Relaxed structures: P63/mmc AuSn(0001) on R-3m KPrO2(0001)

3 cells of AuSn(0001) on 4 of KPrO2(0001), with [01-10] along [1-210]; the film is strained by −2.8% and −2.8% in the plane and +3.5% along its normal. The learned potential PET-MAD placed the film on the substrate, for up to three pairs of terminations. DFT then relaxed up to 6 Å on each side of the interface, with the rest of the substrate held and the rest of the film rigid, and the same atoms of each slab alone.

The interface (15 Au, 12 K, 24 O, 12 Pr and 15 Sn atoms), relaxed in r2SCAN+rVV10:
78
Lattice="-7.2941 0 0 3.6471 -6.3169 0 0 0 48" pbc="T T F"
K -1.997 -3.26 7.188
K -3.82 -0.102 7.188
O -0.112 -4.274 8.768
O -1.935 -1.116 8.768
O -3.592 -4.178 8.963
O -5.415 -1.019 8.963
Pr 1.824 -5.26 9.921
Pr 0 -2.102 9.921
Pr -1.839 -5.269 10.179
Pr -3.662 -2.111 10.179
O 1.761 -3.195 11.25
O -0.063 -0.036 11.25
O 0.04 -6.291 11.336
O -1.783 -3.133 11.336
K -3.647 -4.211 13.162
K 0 -4.211 13.162
K -5.471 -1.053 13.162
K -1.823 -1.053 13.162
O -1.823 -5.264 15.05
O 1.824 -5.264 15.05
O -3.647 -2.106 15.05
O 0 -2.106 15.05
Pr -1.823 -3.158 16.265
Pr 1.824 -3.158 16.265
Pr -3.647 0 16.265
Pr 0 0 16.265
O -3.647 -4.211 17.48
O 0 -4.211 17.48
O -5.471 -1.053 17.48
O -1.823 -1.053 17.48
K -1.823 -5.264 19.368
K 1.824 -5.264 19.368
K -3.647 -2.106 19.368
K 0 -2.106 19.368
O -1.868 -3.188 21.186
O -3.69 -0.029 21.184
O -3.579 -6.281 21.287
O -5.402 -3.126 21.286
Pr 0.013 -4.21 22.349
Pr -1.811 -1.05 22.351
Pr -3.651 -4.218 22.605
Pr -5.473 -1.06 22.604
O 1.752 -5.309 23.545
O -0.068 -2.15 23.537
O -1.701 -5.203 23.712
O -3.526 -2.041 23.713
K -1.646 -3.084 25.349
K 0.173 -6.233 25.366
Au -2.02 -5.476 28.344
Au 0.384 -4.087 28.371
Au -2.035 -2.665 28.577
Sn -4.338 -4.125 28.804
Sn 0.389 -1.407 28.844
Sn -3.323 -0.437 29.028
Au 2.517 -6.18 30.705
Au -4.877 -2.077 30.709
Au -1.169 -4.163 30.836
Sn 0.055 -6.282 32.215
Sn -3.629 -4.129 32.207
Sn 0.039 -2.003 32.196
Au 2.465 -6.24 33.62
Au -1.182 -4.134 33.62
Au -4.829 -2.029 33.62
Sn -2.398 -6.24 35.066
Sn 1.249 -4.134 35.066
Sn -2.398 -2.029 35.066
Au 2.462 -6.239 36.515
Au -1.185 -4.133 36.515
Au -4.832 -2.028 36.515
Sn 0.033 -6.238 37.991
Sn -3.614 -4.133 37.991
Sn 0.033 -2.027 37.991
Au 2.466 -6.235 39.483
Au -1.181 -4.13 39.483
Au -4.828 -2.024 39.483
Sn -2.396 -6.236 40.826
Sn 1.251 -4.131 40.826
Sn -2.396 -2.025 40.826

The strained slab of P63/mmc AuSn(0001) alone (15 Au and 15 Sn atoms), relaxed in r2SCAN+rVV10:
30
Lattice="-7.2941 0 0 3.6471 -6.3169 0 0 0 25.92" pbc="T T F"
Au -2.133 -5.232 6.781
Au 0.263 -3.862 6.81
Sn -3.434 -0.238 7.26
Sn -4.476 -4.141 7.372
Sn 0.499 -1.277 7.369
Au -2.12 -2.482 7.528
Au 2.421 -6.313 9.16
Au -4.712 -2.024 9.166
Au -1.081 -4.301 9.342
Sn -3.587 -4.263 10.641
Sn 0.142 -2.101 10.634
Sn -3.529 -0.054 10.756
Au -1.098 -4.271 12.104
Au -4.745 -2.165 12.104
Au -1.098 -0.06 12.104
Sn 1.333 -4.271 13.55
Sn -2.314 -2.165 13.55
Sn -5.961 -0.06 13.55
Au -1.1 -4.27 14.998
Au -4.748 -2.165 14.998
Au -1.101 -0.059 14.998
Sn -3.53 -4.269 16.474
Sn 0.117 -2.164 16.474
Sn -3.53 -0.058 16.474
Au -1.097 -4.266 17.967
Au -4.744 -2.161 17.967
Au -1.097 -0.055 17.967
Sn 1.335 -4.268 19.309
Sn -2.312 -2.162 19.309
Sn -5.959 -0.056 19.309

The interface (15 Au, 12 K, 24 O, 12 Pr and 15 Sn atoms), relaxed in r2SCAN+rVV10:
78
Lattice="-7.2941 0 0 3.6471 -6.3169 0 0 0 48" pbc="T T F"
K -1.997 -3.26 6.984
K -3.82 -0.102 6.984
O -0.112 -4.274 8.564
O -1.935 -1.116 8.564
O -3.592 -4.178 8.759
O -5.415 -1.019 8.759
Pr 1.824 -5.26 9.717
Pr 0 -2.102 9.717
Pr -1.839 -5.269 9.974
Pr -3.662 -2.111 9.974
O 1.761 -3.195 11.046
O -0.063 -0.036 11.046
O 0.04 -6.291 11.132
O -1.783 -3.133 11.132
K -3.647 -4.211 12.957
K 0 -4.211 12.957
K -5.471 -1.053 12.957
K -1.823 -1.053 12.957
O -1.823 -5.264 14.845
O 1.824 -5.264 14.845
O -3.647 -2.106 14.845
O 0 -2.106 14.845
Pr -1.823 -3.158 16.06
Pr 1.824 -3.158 16.06
Pr -3.647 0 16.06
Pr 0 0 16.06
O -3.647 -4.211 17.275
O 0 -4.211 17.275
O -5.471 -1.053 17.275
O -1.823 -1.053 17.275
K -1.823 -5.264 19.163
K 1.824 -5.264 19.163
K -3.647 -2.106 19.163
K 0 -2.106 19.163
O -1.867 -3.184 20.98
O -3.689 -0.03 20.981
O -3.577 -6.281 21.085
O -5.4 -3.121 21.08
Pr 0.014 -4.207 22.136
Pr -1.809 -1.049 22.151
Pr -3.649 -4.215 22.4
Pr -5.472 -1.059 22.401
O 1.755 -5.304 23.334
O -0.067 -2.153 23.337
O -1.7 -5.198 23.505
O -3.523 -2.039 23.512
K 0.169 -6.194 25.15
K -1.633 -3.094 25.159
Sn -2.811 -5.837 28.022
Sn 0.878 -3.701 28.064
Sn -2.817 -1.609 28.222
Au 2.099 -5.782 29.425
Au -1.567 -3.755 29.402
Au -5.283 -1.598 29.444
Sn -0.361 -5.823 30.845
Sn -4.003 -3.703 30.861
Sn -0.394 -1.619 30.858
Au 2.053 -5.829 32.347
Au -1.588 -3.727 32.347
Au -5.239 -1.615 32.35
Sn -2.806 -5.826 33.779
Sn 0.841 -3.72 33.779
Sn -2.806 -1.615 33.779
Au 2.057 -5.826 35.225
Au -1.59 -3.72 35.225
Au -5.237 -1.615 35.225
Sn -0.372 -5.823 36.68
Sn -4.019 -3.717 36.68
Sn -0.372 -1.612 36.68
Au 2.059 -5.821 38.108
Au -1.588 -3.715 38.108
Au -5.235 -1.609 38.108
Sn -2.809 -5.824 39.748
Sn 0.838 -3.718 39.748
Sn -2.809 -1.612 39.748
Au 2.052 -5.824 41.02
Au -1.595 -3.718 41.02
Au -5.242 -1.612 41.02

The strained slab of P63/mmc AuSn(0001) alone (15 Au and 15 Sn atoms), relaxed in r2SCAN+rVV10:
30
Lattice="-7.2941 0 0 3.6471 -6.3169 0 0 0 26.88" pbc="T T F"
Sn -2.796 -5.821 6.998
Sn 0.851 -3.715 6.998
Sn -2.796 -1.609 6.998
Au 2.068 -5.817 8.336
Au -1.579 -3.712 8.336
Au -5.226 -1.606 8.336
Sn -0.365 -5.82 9.779
Sn -4.012 -3.714 9.779
Sn -0.365 -1.609 9.779
Au 2.062 -5.829 11.268
Au -1.585 -3.723 11.268
Au -5.232 -1.618 11.268
Sn -2.798 -5.825 12.701
Sn 0.849 -3.72 12.701
Sn -2.798 -1.614 12.701
Au 2.065 -5.825 14.147
Au -1.582 -3.72 14.147
Au -5.229 -1.614 14.147
Sn -0.364 -5.822 15.601
Sn -4.011 -3.716 15.601
Sn -0.364 -1.611 15.601
Au 2.067 -5.82 17.03
Au -1.581 -3.714 17.03
Au -5.228 -1.609 17.03
Sn -2.801 -5.823 18.67
Sn 0.846 -3.717 18.67
Sn -2.801 -1.611 18.67
Au 2.059 -5.823 19.942
Au -1.588 -3.717 19.942
Au -5.235 -1.612 19.942
